Relaxed crystal structures

SrHfSe3 (Pnma), relaxed in HSE06+D3:
{"group": "Pnma", "cell": {"a": 8.739, "b": 3.896, "c": 14.298}, "sites": [["Sr", "4c", 0.9352, 0.25, 0.1769], ["Hf", "4c", 0.1681, 0.25, 0.558], ["Se", "4c", 0.159, 0.25, 0.9892], ["Se", "4c", 0.2925, 0.25, 0.7193], ["Se", "4c", 0.5248, 0.25, 0.1093]]}

La2Se3 (Pnma), relaxed in HSE06+D3:
{"group": "Pnma", "cell": {"a": 7.776, "b": 4.237, "c": 16.217}, "sites": [["La", "4c", 0.139, 0.25, 0.2041], ["La", "4c", 0.2666, 0.25, 0.9562], ["Se", "4c", 0.0043, 0.25, 0.3892], ["Se", "4c", 0.148, 0.25, 0.7799], ["Se", "4c", 0.3736, 0.25, 0.567]]}

Nd2Se3 (Pnma), relaxed in HSE06+D3:
{"group": "Pnma", "cell": {"a": 7.677, "b": 4.133, "c": 16.023}, "sites": [["Nd", "4c", 0.1385, 0.25, 0.2036], ["Nd", "4c", 0.2677, 0.25, 0.9564], ["Se", "4c", 0.0033, 0.25, 0.3895], ["Se", "4c", 0.1489, 0.25, 0.781], ["Se", "4c", 0.3768, 0.25, 0.5669]]}

La2TeS2 (Pnma), relaxed in HSE06+D3:
{"group": "Pnma", "cell": {"a": 7.913, "b": 4.087, "c": 16.269}, "sites": [["La", "4c", 0.1357, 0.25, 0.2069], ["La", "4c", 0.2337, 0.25, 0.957], ["Te", "4c", 0, 0.25, 0.3912], ["S", "4c", 0.1491, 0.25, 0.7826], ["S", "4c", 0.3755, 0.25, 0.5707]]}

La2SeS2 (Pnma), relaxed in HSE06+D3:
{"group": "Pnma", "cell": {"a": 7.624, "b": 4.091, "c": 15.854}, "sites": [["La", "4c", 0.1385, 0.25, 0.2057], ["La", "4c", 0.2538, 0.25, 0.9569], ["Se", "4c", 0.0039, 0.25, 0.3894], ["S", "4c", 0.1491, 0.25, 0.7812], ["S", "4c", 0.3743, 0.25, 0.5685]]}

Nd2SeS2 (Pnma), relaxed in HSE06+D3:
{"group": "Pnma", "cell": {"a": 7.512, "b": 3.999, "c": 15.632}, "sites": [["Nd", "4c", 0.1388, 0.25, 0.2053], ["Nd", "4c", 0.2539, 0.25, 0.9569], ["Se", "4c", 0.0043, 0.25, 0.3897], ["S", "4c", 0.148, 0.25, 0.7819], ["S", "4c", 0.3754, 0.25, 0.5687]]}

Y2SeS2 (Pnma), relaxed in HSE06+D3:
{"group": "Pnma", "cell": {"a": 7.307, "b": 3.844, "c": 15.177}, "sites": [["Y", "4c", 0.1373, 0.25, 0.2054], ["Y", "4c", 0.2543, 0.25, 0.9578], ["Se", "4c", 0.0057, 0.25, 0.3906], ["S", "4c", 0.151, 0.25, 0.7826], ["S", "4c", 0.3779, 0.25, 0.5687]]}

NdYSeS2 (Pnma), relaxed in HSE06+D3:
{"group": "Pnma", "cell": {"a": 7.402, "b": 3.948, "c": 15.345}, "sites": [["Nd", "4c", 0.1389, 0.25, 0.2029], ["Y", "4c", 0.2553, 0.25, 0.9571], ["Se", "4c", 0.008, 0.25, 0.3928], ["S", "4c", 0.1495, 0.25, 0.7847], ["S", "4c", 0.3765, 0.25, 0.5638]]}

Pr2SeS2 (Pnma), relaxed in HSE06+D3:
{"group": "Pnma", "cell": {"a": 7.568, "b": 4.038, "c": 15.753}, "sites": [["Pr", "4c", 0.139, 0.25, 0.2053], ["Pr", "4c", 0.254, 0.25, 0.9567], ["Se", "4c", 0.0041, 0.25, 0.3895], ["S", "4c", 0.1476, 0.25, 0.7818], ["S", "4c", 0.3751, 0.25, 0.5687]]}

Pr2SeS2 (Pnma), relaxed in HSE06+D3:
{"group": "Pnma", "cell": {"a": 11.221, "b": 4.009, "c": 10.709}, "sites": [["Pr", "4c", 0.9914, 0.25, 0.3168], ["Pr", "4c", 0.3094, 0.25, 0.4967], ["S", "4c", 0.0422, 0.25, 0.8735], ["S", "4c", 0.8784, 0.25, 0.555], ["Se", "4c", 0.2314, 0.25, 0.204]]}

Pr2SeS2 (Pnma), relaxed in HSE06+D3:
{"group": "Pnma", "cell": {"a": 11.077, "b": 4.094, "c": 10.677}, "sites": [["Pr", "4c", 0.9918, 0.25, 0.3157], ["Pr", "4c", 0.2995, 0.25, 0.5086], ["Se", "4c", 0.0477, 0.25, 0.8756], ["S", "4c", 0.8807, 0.25, 0.5556], ["S", "4c", 0.2309, 0.25, 0.2027]]}

Pr2SeS2 (I-42d), relaxed in HSE06+D3:
{"group": "I-42d", "cell": {"a": 8.557, "c": 26.034}, "sites": [["Pr", "8c", 0, 0, 0.3355], ["Pr", "8d", 0.8826, 0.25, 0.125], ["Pr", "16e", 0.871, 0.2518, 0.459], ["S", "16e", 0.0738, 0.8192, 0.8949], ["Se", "16e", 0.0773, 0.8187, 0.2357], ["S", "16e", 0.0742, 0.8245, 0.5673]]}
